Relaxed crystal structures

AlZr3N5 (P-6m2), relaxed in r2SCAN:
{"group": "P-6m2", "cell": {"a": 3.437, "c": 11.636}, "sites": [["Al", "1a", 0, 0, 0], ["Zr", "1b", 0, 0, 0.5], ["Zr", "2h", "1/3", "2/3", 0.2162], ["N", "1c", "1/3", "2/3", 0], ["N", "2g", 0, 0, 0.1767], ["N", "2h", "1/3", "2/3", 0.3949]]}

AlZr3N5 (Cmcm), relaxed in r2SCAN:
{"group": "Cmcm", "cell": {"a": 3.091, "b": 10.139, "c": 13.086}, "sites": [["Al", "4a", 0, 0, 0], ["Zr", "8f", 0, 0.2649, 0.1091], ["Zr", "4c", 0, 0.5198, 0.25], ["N", "4c", 0, 0.1659, 0.25], ["N", "8f", 0, 0.3694, 0.548], ["N", "8f", 0, 0.0874, 0.6429]]}

AlZr3N5 (C2/m), relaxed in r2SCAN:
{"group": "C2/m", "cell": {"a": 16.672, "b": 3.234, "c": 8.728, "beta": 101.95}, "sites": [["Zr", "2a", 0, 0, 0], ["Zr", "2c", 0, 0, 0.5], ["Zr", "4i", 0.1098, 0.5, 0.2867], ["Zr", "4i", 0.1976, 0, 0.6274], ["Al", "4i", 0.1854, 0.5, 0.966], ["N", "4i", 0.0901, 0.5, 0.0387], ["N", "4i", 0.0983, 0.5, 0.5488], ["N", "4i", 0.027, 0, 0.2647], ["N", "4i", 0.2116, 0, 0.3631], ["N", "4i", 0.2107, 0, 0.8756]]}

AlZr3N5 (P21/m), relaxed in r2SCAN:
{"group": "P2_1/m", "cell": {"a": 7.844, "b": 3.227, "c": 9.348, "beta": 103.77}, "sites": [["Zr", "2e", 0.0442, 0.25, 0.6802], ["Zr", "2e", 0.4626, 0.25, 0.8432], ["Zr", "2e", 0.6646, 0.25, 0.4744], ["Al", "2e", 0.8645, 0.75, 0.938], ["N", "2e", 0.953, 0.25, 0.8762], ["N", "2e", 0.627, 0.75, 0.9411], ["N", "2e", 0.7532, 0.25, 0.2597], ["N", "2e", 0.5005, 0.25, 0.6256], ["N", "2e", 0.8687, 0.75, 0.5611]]}

AlZr3N5 (Pnma), relaxed in r2SCAN:
{"group": "Pnma", "cell": {"a": 8.719, "b": 3.239, "c": 16.298}, "sites": [["Al", "4c", 0.0084, 0.75, 0.9353], ["Zr", "4c", 0.352, 0.25, 0.9469], ["Zr", "4c", 0.9025, 0.25, 0.7524], ["Zr", "4c", 0.653, 0.75, 0.8599], ["N", "4c", 0.1075, 0.25, 0.9604], ["N", "4c", 0.8985, 0.75, 0.8382], ["N", "4c", 0.622, 0.25, 0.9604], ["N", "4c", 0.1468, 0.25, 0.7234], ["N", "4c", 0.3911, 0.75, 0.8512]]}

AlZr3N5 (C2/m), relaxed in r2SCAN:
{"group": "C2/m", "cell": {"a": 10.681, "b": 3.231, "c": 13.514, "beta": 99.72}, "sites": [["Al", "4i", 0.8448, 0, 0.0348], ["Zr", "4i", 0.0929, 0.5, 0.1759], ["Zr", "4i", 0.8828, 0, 0.2974], ["Zr", "4i", 0.1734, 0, 0.4057], ["N", "4i", 0.1641, 0.5, 0.0381], ["N", "4i", 0.9627, 0, 0.1512], ["N", "4i", 0.2382, 0, 0.2515], ["N", "4i", 0.0286, 0.5, 0.339], ["N", "4i", 0.8068, 0, 0.4341]]}

AlZr3N5 (Amm2), relaxed in r2SCAN:
{"group": "Amm2", "cell": {"a": 26.177, "b": 3.181, "c": 10.584}, "sites": [["Al", "4c", 0.2978, 0, 0.837], ["Al", "4c", 0.2613, 0, 0.1606], ["Zr", "4c", 0.3731, 0, 0.5591], ["Zr", "4c", 0.4302, 0, 0.8233], ["Zr", "2b", 0.5, 0, 0.0827], ["Zr", "4c", 0.1901, 0, 0.442], ["Zr", "4c", 0.1278, 0, 0.1815], ["Zr", "4c", 0.0695, 0, 0.9182], ["Zr", "2a", 0, 0, 0.6654], ["N", "4c", 0.2969, 0, 0.6555], ["N", "4c", 0.3553, 0, 0.9317], ["N", "4c", 0.4063, 0, 0.187], ["N", "4c", 0.4494, 0, 0.461], ["N", "2b", 0.5, 0, 0.7185], ["N", "4c", 0.2577, 0, 0.3461], ["N", "4c", 0.199, 0, 0.0737], ["N", "4c", 0.1481, 0, 0.8204], ["N", "4c", 0.0997, 0, 0.5496], ["N", "4c", 0.0512, 0, 0.2785], ["N", "2a", 0, 0, 0.0245]]}

AlZr3N5 (C2/m), relaxed in r2SCAN:
{"group": "C2/m", "cell": {"a": 10.673, "b": 3.23, "c": 27.041, "beta": 99.65}, "sites": [["Al", "4i", 0.7287, 0, 0.1643], ["Al", "4i", 0.0391, 0, 0.1298], ["Zr", "2a", 0, 0, 0], ["Zr", "2c", 0, 0, 0.5], ["Zr", "4i", 0.9764, 0.5, 0.235], ["Zr", "4i", 0.7895, 0.5, 0.0584], ["Zr", "4i", 0.7661, 0, 0.2956], ["Zr", "4i", 0.0563, 0, 0.35], ["Zr", "4i", 0.7091, 0, 0.4436], ["N", "4i", 0.0478, 0.5, 0.1661], ["N", "4i", 0.7199, 0.5, 0.128], ["N", "4i", 0.8462, 0, 0.2226], ["N", "4i", 0.9214, 0, 0.0714], ["N", "4i", 0.1216, 0, 0.2728], ["N", "4i", 0.6452, 0, 0.0214], ["N", "4i", 0.9119, 0.5, 0.3165], ["N", "4i", 0.8549, 0.5, 0.4778], ["N", "4i", 0.6903, 0, 0.364], ["N", "4i", 0.0771, 0, 0.43]]}

GaZr3N5 (P21/m), no spin, relaxed in r2SCAN:
{"group": "P2_1/m", "cell": {"a": 7.95, "b": 3.238, "c": 9.355, "beta": 104.08}, "sites": [["Zr", "2e", 0.0463, 0.25, 0.6761], ["Zr", "2e", 0.4582, 0.25, 0.842], ["Zr", "2e", 0.6642, 0.25, 0.4767], ["Ga", "2e", 0.8582, 0.75, 0.9342], ["N", "2e", 0.954, 0.25, 0.8703], ["N", "2e", 0.6201, 0.75, 0.9398], ["N", "2e", 0.7534, 0.25, 0.2615], ["N", "2e", 0.4985, 0.25, 0.6246], ["N", "2e", 0.8691, 0.75, 0.5593]]}

GaZr3N5 (C2/m), no spin, relaxed in r2SCAN:
{"group": "C2/m", "cell": {"a": 10.702, "b": 3.238, "c": 13.674, "beta": 99.31}, "sites": [["Ga", "4i", 0.8503, 0, 0.0378], ["Zr", "4i", 0.0973, 0.5, 0.1804], ["Zr", "4i", 0.8856, 0, 0.3003], ["Zr", "4i", 0.1746, 0, 0.407], ["N", "4i", 0.1615, 0.5, 0.0414], ["N", "4i", 0.9671, 0, 0.1573], ["N", "4i", 0.241, 0, 0.2544], ["N", "4i", 0.0302, 0.5, 0.3416], ["N", "4i", 0.8071, 0, 0.4349]]}

AlZr3N5 (C2/m), relaxed in r2SCAN+rVV10:
{"group": "C2/m", "cell": {"a": 10.657, "b": 3.226, "c": 13.488, "beta": 99.67}, "sites": [["Al", "4i", 0.8449, 0, 0.0349], ["Zr", "4i", 0.0931, 0.5, 0.176], ["Zr", "4i", 0.8828, 0, 0.2973], ["Zr", "4i", 0.173, 0, 0.4058], ["N", "4i", 0.1638, 0.5, 0.038], ["N", "4i", 0.9626, 0, 0.1515], ["N", "4i", 0.2381, 0, 0.2513], ["N", "4i", 0.0286, 0.5, 0.3393], ["N", "4i", 0.8071, 0, 0.4342]]}

AlZr3N5 (P21/c), relaxed in r2SCAN+rVV10:
{"group": "P2_1/c", "cell": {"a": 11.471, "b": 6.773, "c": 5.767, "beta": 90.47}, "sites": [["Al", "4e", 0.1381, 0.1394, 0.4088], ["Zr", "4e", 0.1137, 0.6159, 0.4047], ["Zr", "4e", 0.3577, 0.6231, 0.0715], ["Zr", "4e", 0.3912, 0.1305, 0.0849], ["N", "4e", 0.0846, 0.149, 0.0971], ["N", "4e", 0.13, 0.6069, 0.052], ["N", "4e", 0.3023, 0.6113, 0.4196], ["N", "4e", 0.3026, 0.1419, 0.4037], ["N", "4e", 0.4941, 0.6277, 0.7531]]}
